Relaxed structures: Fm-3m PaN(100) on Fm-3m TiN(100)

4 cells of PaN(100) on 5 of TiN(100), with [01-1] along [01-3]; the film is strained by −4.1% and −4.1% in the plane and +3.8% along its normal. The learned potential PET-MAD placed the film on the substrate, for up to three pairs of terminations. DFT then relaxed up to 6 Å on each side of the interface, with the rest of the substrate held and the rest of the film rigid, and the same atoms of each slab alone.

The interface (50 N, 20 Pa and 30 Ti atoms), relaxed in r2SCAN+rVV10:
100
Lattice="2.9929 5.9858 0 -5.9858 2.9929 0 0 0 38.4" pbc="T T F"
N -5.984 2.993 7.427
N -2.991 2.993 7.427
N 0.001 2.993 7.427
N -2.991 5.985 7.427
N 0.001 5.985 7.427
Ti -1.496 1.494 7.609
Ti -4.489 4.487 7.609
Ti -1.496 4.487 7.609
Ti 1.497 4.487 7.609
Ti -1.496 7.48 7.609
N -1.497 1.495 9.59
Ti -2.995 2.991 9.61
Ti -0.002 2.991 9.61
N -4.49 4.488 9.59
N -1.497 4.488 9.59
N 1.496 4.488 9.59
Ti -2.995 5.984 9.61
Ti -0.002 5.984 9.61
Ti 2.991 5.984 9.61
N -1.497 7.481 9.59
Ti -1.499 1.496 11.69
N -2.993 2.992 11.72
N 0 2.992 11.72
Ti -4.492 4.489 11.69
Ti -1.499 4.489 11.69
Ti 1.494 4.489 11.69
N -2.993 5.984 11.72
N 0 5.985 11.72
N 2.992 5.984 11.72
Ti -1.499 7.482 11.69
Ti -0.004 0.002 13.84
N -1.498 1.497 13.805
Ti -2.992 2.994 13.84
Ti -0.002 2.992 13.846
N -4.492 4.489 13.805
N -1.497 4.488 13.805
N 1.494 4.487 13.805
Ti -2.997 5.983 13.84
Ti 0 5.982 13.84
N -1.498 7.481 13.783
Ti -1.481 1.527 15.931
N -3.002 3.001 15.912
Ti -4.522 4.506 15.931
Ti -1.467 4.471 15.93
Ti 1.477 4.457 15.931
N -2.987 5.976 15.912
N 0.007 5.992 15.912
N 2.982 5.978 15.912
Ti -1.498 7.482 15.884
N -0.002 2.992 15.978
Ti -3.055 3.023 17.884
Ti 2.96 5.924 17.884
Ti -2.933 5.954 17.884
Ti 0.029 6.046 17.884
N -1.498 7.481 18.025
Ti -0.001 2.992 18.095
N -1.539 1.527 18.167
N -4.522 4.447 18.167
N -1.466 4.529 18.166
N 1.535 4.457 18.166
N 0.001 2.989 20.491
Pa -2.195 2.12 20.684
Pa -5.115 3.786 20.684
Pa -0.868 5.185 20.685
Pa -3.788 6.851 20.685
N -2.992 4.486 20.887
N 1.497 5.982 20.887
N -1.496 7.478 20.977
N -2.251 2.241 23.247
Pa 0.001 2.989 23.209
N -5.237 3.729 23.247
N -0.747 5.242 23.246
N -3.732 6.73 23.247
Pa -2.992 4.485 23.293
Pa 1.498 5.982 23.293
Pa -1.495 7.478 23.314
Pa -2.245 2.241 25.792
N 0.001 2.989 25.793
Pa -5.237 3.738 25.792
N -2.992 4.486 25.793
Pa -0.748 5.234 25.792
N 1.497 5.982 25.793
Pa -3.741 6.731 25.792
N -1.496 7.478 25.793
Pa -0.002 2.993 28.324
Pa -2.995 4.489 28.324
Pa 1.494 5.986 28.324
Pa -1.498 7.482 28.324
N -2.252 2.249 28.441
N -5.244 3.745 28.441
N -0.755 5.242 28.441
N -3.748 6.738 28.441
Pa -2.25 2.249 30.821
Pa -5.243 3.745 30.821
Pa -0.754 5.242 30.821
Pa -3.747 6.738 30.821
N -0.018 3.001 30.863
N -3.011 4.497 30.863
N 1.478 5.994 30.863
N -1.515 7.49 30.863

The strained slab of Fm-3m PaN(100) alone (20 N and 20 Pa atoms), relaxed in r2SCAN+rVV10:
40
Lattice="2.9929 5.9858 0 -5.9858 2.9929 0 0 0 24" pbc="T T F"
N 0.009 2.98 6.942
N -2.984 4.476 6.942
N 1.505 5.973 6.942
N -1.487 7.469 6.942
Pa -2.235 2.231 7.004
Pa -5.228 3.728 7.004
Pa -0.738 5.224 7.004
Pa -3.731 6.721 7.004
N -2.234 2.231 9.476
Pa 0.01 2.979 9.492
N -5.227 3.727 9.476
Pa -2.983 4.475 9.492
N -0.738 5.224 9.476
Pa 1.507 5.972 9.492
N -3.731 6.72 9.476
Pa -1.486 7.468 9.492
Pa -2.235 2.231 11.996
N 0.011 2.979 11.998
Pa -5.227 3.727 11.996
N -2.982 4.475 11.998
Pa -0.738 5.224 11.996
N 1.507 5.972 11.998
Pa -3.731 6.72 11.996
N -1.486 7.468 11.998
Pa 0.008 2.982 14.529
Pa -2.985 4.479 14.529
Pa 1.504 5.975 14.529
Pa -1.488 7.472 14.529
N -2.242 2.238 14.646
N -5.234 3.735 14.646
N -0.745 5.231 14.646
N -3.738 6.728 14.646
Pa -2.24 2.239 17.026
Pa -5.233 3.735 17.026
Pa -0.744 5.232 17.026
Pa -3.737 6.728 17.026
N -0.008 2.991 17.068
N -3.001 4.487 17.068
N 1.488 5.983 17.068
N -1.505 7.48 17.068
